Relaxed surfaces of HgMgTe2 (I-42d)

Miller indices refer to the conventional cell with roughly a = 6.5 Å, c = 12.9 Å. A slab's termination, or an adsorbate's site, needn't be the most stable one. Unless it was free, the lattice is the bulk crystal's, which may come from another functional.

A (110) slab (6 Hg, 6 Mg and 12 Te atoms), relaxed in r2SCAN+rVV10:
24
Lattice="7.9576 0 0 -2.7077 7.4828 0 0 0 25.8095" pbc="T T F"
Te -1.375 6.539 6.892
Te 3.932 2.87 7
Hg 3.674 0.24 7.824
Mg 6.305 3.962 7.811
Hg -2.589 7.386 9.238
Mg 2.688 3.682 9.33
Te 0.076 2.745 9.542
Te 2.688 6.462 9.605
Te 4.012 2.724 11.636
Te -1.301 6.529 11.693
Hg -1.279 3.703 11.902
Mg 1.339 7.416 11.861
Hg 2.699 3.703 13.907
Mg -2.64 7.416 13.949
Te 2.678 6.529 14.117
Te 0.033 2.724 14.173
Te -1.291 6.462 16.205
Te 4.054 2.745 16.267
Mg -1.291 3.682 16.479
Hg 1.39 7.386 16.571
Hg 7.653 0.24 17.986
Mg 2.326 3.962 17.998
Te -0.047 2.87 18.809
Te 2.604 6.539 18.918

A (102) slab (10 Hg, 10 Mg and 20 Te atoms), relaxed in r2SCAN+rVV10:
40
Lattice="6.4635 0 0 0 18.3535 0 0 0 23.5602" pbc="T T F"
Te 4.825 2.314 6.91
Te 4.825 6.881 6.952
Te 4.761 11.429 7.034
Te 4.771 16.066 6.984
Mg 6.113 4.595 7.717
Mg 6.096 9.162 7.764
Hg 6.038 13.756 7.81
Hg 6.096 18.35 7.785
Hg 3.475 2.361 9.35
Hg 3.482 6.88 9.404
Mg 3.347 11.468 9.408
Mg 3.343 16.09 9.369
Te 1.784 0.041 9.535
Te 1.715 4.616 9.507
Te 1.753 9.18 9.487
Te 1.787 13.78 9.502
Te 4.936 16.144 11.701
Mg 0.142 0.044 11.767
Te 4.992 2.33 11.78
Mg 0.142 4.617 11.793
Hg 0.094 9.212 11.784
Te 4.867 11.507 11.78
Hg 0.094 13.801 11.776
Te 4.936 6.869 11.859
Te 1.784 4.62 14.025
Te 1.715 0.044 14.053
Te 1.787 9.233 14.059
Te 1.753 13.834 14.073
Hg 3.475 2.299 14.211
Mg 3.343 6.924 14.191
Mg 3.347 11.546 14.152
Hg 3.482 16.134 14.156
Mg 6.113 0.065 15.843
Hg 6.096 4.663 15.775
Hg 6.038 9.258 15.75
Mg 6.096 13.852 15.796
Te 4.761 11.584 16.526
Te 4.771 6.947 16.576
Te 4.825 16.133 16.608
Te 4.825 2.346 16.65

A (100) slab (8 Hg, 8 Mg and 16 Te atoms), relaxed in r2SCAN+rVV10:
32
Lattice="6.4635 0 0 0 13.0285 0 0 0 27.247" pbc="T T F"
Hg 3.304 3.203 8.574
Te 1.537 8.03 8.602
Te 1.388 1.391 8.744
Te 5.143 5.103 8.659
Te 4.83 11.557 8.703
Mg 3.248 9.706 9.906
Hg 0.024 9.827 10.122
Hg 3.166 6.417 10.231
Mg 0.052 3.286 10.334
Mg 3.237 0.043 10.397
Te 4.836 1.73 11.954
Te 1.614 4.866 12.025
Te 4.756 8.22 11.996
Te 1.715 11.325 12.018
Mg 6.44 6.555 13.49
Hg 6.398 0.049 13.551
Hg 3.167 3.208 13.696
Mg 3.208 9.731 13.757
Te 4.947 4.96 15.229
Te 4.846 11.419 15.222
Te 1.605 1.527 15.293
Te 1.525 8.066 15.251
Mg 0.006 3.214 16.85
Mg 3.284 13 16.913
Hg 6.398 9.869 17.016
Hg 3.256 6.459 17.125
Mg 0.016 6.579 17.341
Te 4.62 1.866 18.503
Te 1.598 4.728 18.544
Te 4.769 8.256 18.645
Te 1.912 11.183 18.588
Hg 0.072 0.054 18.673

A (101) slab (12 Hg, 12 Mg and 24 Te atoms), relaxed in r2SCAN+rVV10:
48
Lattice="6.4635 0 0 0 14.5437 0 0 0 31.6904" pbc="T T F"
Te 5.188 12.954 7.303
Te 1.137 0.441 8.307
Te 4.68 8.028 8.391
Hg 5.756 10.556 8.37
Hg 3.107 2.192 9.035
Mg 3.16 13.162 9.158
Mg 6.155 6.306 9.833
Te 1.721 10.899 9.979
Te 5.145 3.731 10.158
Mg 0.088 1.331 10.736
Mg 3.306 8.757 10.703
Te 4.74 13.884 11.448
Te 1.816 6.527 11.508
Hg 0.088 11.788 12.067
Hg 3.378 4.202 12.386
Te 1.637 2.097 12.946
Te 4.888 9.55 12.872
Hg 0.101 7.424 13.602
Hg 3.325 14.45 13.799
Te 1.58 12.347 14.445
Te 4.975 5.185 14.476
Mg 0.079 2.974 15.087
Mg 3.293 10.235 15.053
Te 1.753 8.041 15.811
Te 4.985 0.803 15.879
Mg 3.311 5.87 16.603
Mg 0.061 13.153 16.638
Te 1.743 3.659 17.214
Te 4.811 11.04 17.245
Hg 0.094 8.938 17.891
Hg 3.333 1.42 18.088
Te 4.869 6.746 18.745
Te 1.656 13.838 18.819
Hg 0.147 4.642 19.304
Hg 3.32 11.6 19.624
Te 5.047 2.317 20.182
Te 1.508 9.504 20.243
Mg 0.074 0.087 20.988
Mg 3.32 7.513 20.954
Te 1.913 5.113 21.532
Te 4.953 12.488 21.712
Mg 2.924 2.537 21.857
Mg 6.391 10.226 22.532
Hg 6.339 6.652 22.656
Te 1.448 0.816 23.299
Hg 2.524 12.831 23.321
Te 4.369 8.403 23.383
Te 1.956 10.434 24.387
